Relaxed surfaces of Au3Cu6Be2Zn4 (Immm)

Miller indices refer to the conventional cell with roughly a = 9.7 Å, b = 2.9 Å, c = 13.9 Å. A slab's termination, or an adsorbate's site, needn't be the most stable one. Unless it was free, the lattice is the bulk crystal's, which may come from another functional.

A (310) slab with C added as an adsorbate (12 Au, 8 Be, 1 C, 24 Cu and 16 Zn atoms), relaxed in r2SCAN with the first 30 atoms held:
61
Lattice="9.4477 0 0 -0.3909 9.4396 0 0 0 20.9845" pbc="T T F"
Zn 7.984 0.704 5.802
Zn 0.373 8.006 5.802
Au 1.229 1.281 5.853
Zn 3.81 1.861 5.913
Zn 1.702 3.884 5.913
Au 7.184 7.488 5.879
Cu 8.63 3.139 6.069
Au 4.397 4.583 6.11
Cu 9.182 5.557 6.107
Cu 2.779 8.752 6.069
Cu 5.172 9.404 6.107
Cu 6.192 2.561 6.167
Be 6.873 4.857 6.169
Cu 2.302 6.293 6.167
Be 4.569 7.068 6.169
Au 5.892 6.141 8.019
Au 9.028 9.41 8.108
Zn 2.593 0.577 8.169
Cu 4.999 1.298 8.238
Cu 7.442 1.857 8.161
Zn 0.469 2.615 8.169
Be 5.658 3.599 8.164
Cu 7.952 4.304 8.173
Cu 1.09 5.048 8.238
Be 3.361 5.802 8.164
Zn 8.567 6.753 8.16
Cu 1.548 7.512 8.161
Cu 3.971 8.124 8.173
Zn 6.393 8.839 8.16
Au 3.143 3.276 8.329
Au 4.664 4.833 10.142
Cu 2.782 6.808 10.245
Cu 3.813 0.002 10.315
Cu 6.243 0.613 10.308
Be 4.447 2.297 10.298
Cu 6.72 3.076 10.255
Be 2.185 4.548 10.26
Zn 7.323 5.523 10.305
Cu 0.363 6.299 10.305
Zn 5.178 7.557 10.315
Zn 1.009 8.729 10.3
Zn 8.665 1.394 10.36
Au 1.885 1.97 10.407
Au 7.814 8.155 10.391
Cu -0.11 3.865 10.453
Be 3.094 1.033 12.334
Cu 5.519 1.825 12.32
Au 3.467 3.496 12.345
Cu 1.394 5.36 12.354
Cu 2.162 8.047 12.366
Cu 4.518 8.834 12.427
Cu 8.049 2.633 12.471
C 0.082 3.92 12.548
Au 0.615 0.487 12.617
Be 1.271 2.748 12.644
Zn 5.962 4.286 12.613
Zn 3.832 6.195 12.557
Zn 7.377 0.149 12.666
Cu 8.221 5.203 12.662
Au 6.364 6.955 12.667
Zn -0.286 7.406 12.706

A (310) slab (12 Au, 8 Be, 24 Cu and 16 Zn atoms), relaxed in r2SCAN with the first 30 atoms held:
60
Lattice="9.4477 0 0 -0.3909 9.4396 0 0 0 20.9845" pbc="T T F"
Zn 7.984 0.704 5.802
Zn 0.373 8.006 5.802
Au 1.229 1.281 5.853
Zn 3.81 1.861 5.913
Zn 1.702 3.884 5.913
Au 7.184 7.488 5.879
Cu 8.63 3.139 6.069
Au 4.397 4.583 6.11
Cu 9.182 5.557 6.107
Cu 2.779 8.752 6.069
Cu 5.172 9.404 6.107
Cu 6.192 2.561 6.167
Be 6.873 4.857 6.169
Cu 2.302 6.293 6.167
Be 4.569 7.068 6.169
Au 5.892 6.141 8.019
Au 9.028 9.41 8.108
Zn 2.593 0.577 8.169
Cu 4.999 1.298 8.238
Cu 7.442 1.857 8.161
Zn 0.469 2.615 8.169
Be 5.658 3.599 8.164
Cu 7.952 4.304 8.173
Cu 1.09 5.048 8.238
Be 3.361 5.802 8.164
Zn 8.567 6.753 8.16
Cu 1.548 7.512 8.161
Cu 3.971 8.124 8.173
Zn 6.393 8.839 8.16
Au 3.143 3.276 8.329
Au 4.646 4.843 10.148
Cu 6.691 3.058 10.242
Cu 2.78 6.809 10.243
Cu 6.232 0.595 10.324
Zn 8.664 1.353 10.329
Be 4.416 2.316 10.322
Cu 9.276 3.802 10.315
Be 2.132 4.506 10.327
Zn 7.311 5.494 10.323
Cu 0.338 6.248 10.324
Zn 5.188 7.532 10.322
Zn 0.999 8.709 10.329
Cu 3.419 9.423 10.315
Au 1.891 1.97 10.449
Au 7.811 8.137 10.373
Be 3.214 1.049 12.316
Cu 5.491 1.824 12.321
Be 0.921 3.249 12.318
Cu 1.6 5.561 12.322
Cu 8.051 2.56 12.383
Au 3.397 3.533 12.363
Cu 8.614 4.974 12.426
Cu 2.231 8.146 12.383
Cu 4.619 8.808 12.426
Au 0.613 0.626 12.6
Zn 6.081 4.233 12.579
Zn 3.982 6.248 12.581
Au 6.563 6.836 12.645
Zn 7.424 0.105 12.687
Zn -0.199 7.416 12.69

A (310) slab with CO added as an adsorbate (12 Au, 8 Be, 1 C, 24 Cu, 1 O and 16 Zn atoms), relaxed in r2SCAN with the first 30 atoms held:
62
Lattice="9.4477 0 0 -0.3909 9.4396 0 0 0 20.9845" pbc="T T F"
Zn 7.984 0.704 5.802
Zn 0.373 8.006 5.802
Au 1.229 1.281 5.853
Zn 3.81 1.861 5.913
Zn 1.702 3.884 5.913
Au 7.184 7.488 5.879
Cu 8.63 3.139 6.069
Au 4.397 4.583 6.11
Cu 9.182 5.557 6.107
Cu 2.779 8.752 6.069
Cu 5.172 9.404 6.107
Cu 6.192 2.561 6.167
Be 6.873 4.857 6.169
Cu 2.302 6.293 6.167
Be 4.569 7.068 6.169
Au 5.892 6.141 8.019
Au 9.028 9.41 8.108
Zn 2.593 0.577 8.169
Cu 4.999 1.298 8.238
Cu 7.442 1.857 8.161
Zn 0.469 2.615 8.169
Be 5.658 3.599 8.164
Cu 7.952 4.304 8.173
Cu 1.09 5.048 8.238
Be 3.361 5.802 8.164
Zn 8.567 6.753 8.16
Cu 1.548 7.512 8.161
Cu 3.971 8.124 8.173
Zn 6.393 8.839 8.16
Au 3.143 3.276 8.329
Au 4.654 4.843 10.133
Cu 6.695 3.066 10.235
Cu 2.791 6.812 10.226
Cu 6.233 0.593 10.322
Zn 8.659 1.376 10.301
Be 4.415 2.315 10.346
Cu -0.158 3.814 10.306
Be 2.138 4.518 10.319
Zn 7.325 5.5 10.315
Cu 0.353 6.258 10.319
Zn 5.197 7.523 10.3
Zn 1.005 8.731 10.334
Cu 3.417 9.435 10.333
Au 7.813 8.147 10.358
Au 1.918 1.98 10.52
Be 3.295 1.075 12.339
Cu 5.552 1.854 12.305
Be 0.93 3.305 12.302
Cu 1.61 5.578 12.325
Cu 8.057 2.593 12.368
Au 3.422 3.598 12.368
Cu 8.62 4.995 12.417
Cu 2.247 8.092 12.357
Cu 4.668 8.777 12.394
Au 0.483 0.631 12.567
Zn 6.098 4.255 12.578
Zn 4.003 6.241 12.595
Au 6.579 6.841 12.626
Zn 7.395 0.119 12.708
Zn -0.191 7.418 12.66
C 3.087 0.668 13.969
O 3.055 0.45 15.096

A (310) slab with CO added as an adsorbate (12 Au, 8 Be, 1 C, 24 Cu, 1 O and 16 Zn atoms), relaxed in r2SCAN with the first 30 atoms held:
62
Lattice="9.4477 0 0 -0.3909 9.4396 0 0 0 20.9845" pbc="T T F"
Zn 7.984 0.704 5.802
Zn 0.373 8.006 5.802
Au 1.229 1.281 5.853
Zn 3.81 1.861 5.913
Zn 1.702 3.884 5.913
Au 7.184 7.488 5.879
Cu 8.63 3.139 6.069
Au 4.397 4.583 6.11
Cu 9.182 5.557 6.107
Cu 2.779 8.752 6.069
Cu 5.172 9.404 6.107
Cu 6.192 2.561 6.167
Be 6.873 4.857 6.169
Cu 2.302 6.293 6.167
Be 4.569 7.068 6.169
Au 5.892 6.141 8.019
Au 9.028 9.41 8.108
Zn 2.593 0.577 8.169
Cu 4.999 1.298 8.238
Cu 7.442 1.857 8.161
Zn 0.469 2.615 8.169
Be 5.658 3.599 8.164
Cu 7.952 4.304 8.173
Cu 1.09 5.048 8.238
Be 3.361 5.802 8.164
Zn 8.567 6.753 8.16
Cu 1.548 7.512 8.161
Cu 3.971 8.124 8.173
Zn 6.393 8.839 8.16
Au 3.143 3.276 8.329
Au 4.633 4.832 10.14
Cu 6.698 3.067 10.242
Cu 6.235 0.601 10.327
Zn 8.664 1.357 10.329
Be 4.437 2.304 10.316
Cu 9.264 3.807 10.312
Zn 7.297 5.504 10.301
Cu 2.76 6.802 10.273
Zn 5.18 7.532 10.309
Au 7.792 8.137 10.345
Zn 0.985 8.71 10.317
Cu 3.418 9.426 10.304
Au 1.893 1.968 10.423
Be 2.093 4.536 10.412
Cu 0.352 6.236 10.388
Be 3.194 1.042 12.322
Cu 5.49 1.812 12.327
Be 0.895 3.167 12.279
Au 3.413 3.485 12.343
Cu 8.029 2.548 12.384
Cu 8.543 4.965 12.399
Cu 2.217 8.186 12.365
Cu 4.613 8.802 12.41
Cu 1.574 5.53 12.474
Zn 4.002 6.253 12.5
Au 0.619 0.664 12.616
Zn 6.062 4.23 12.58
Au 6.555 6.842 12.647
Zn -0.271 7.486 12.617
Zn 7.423 0.099 12.681
C 1.446 5.628 14.302
O 1.395 5.633 15.442
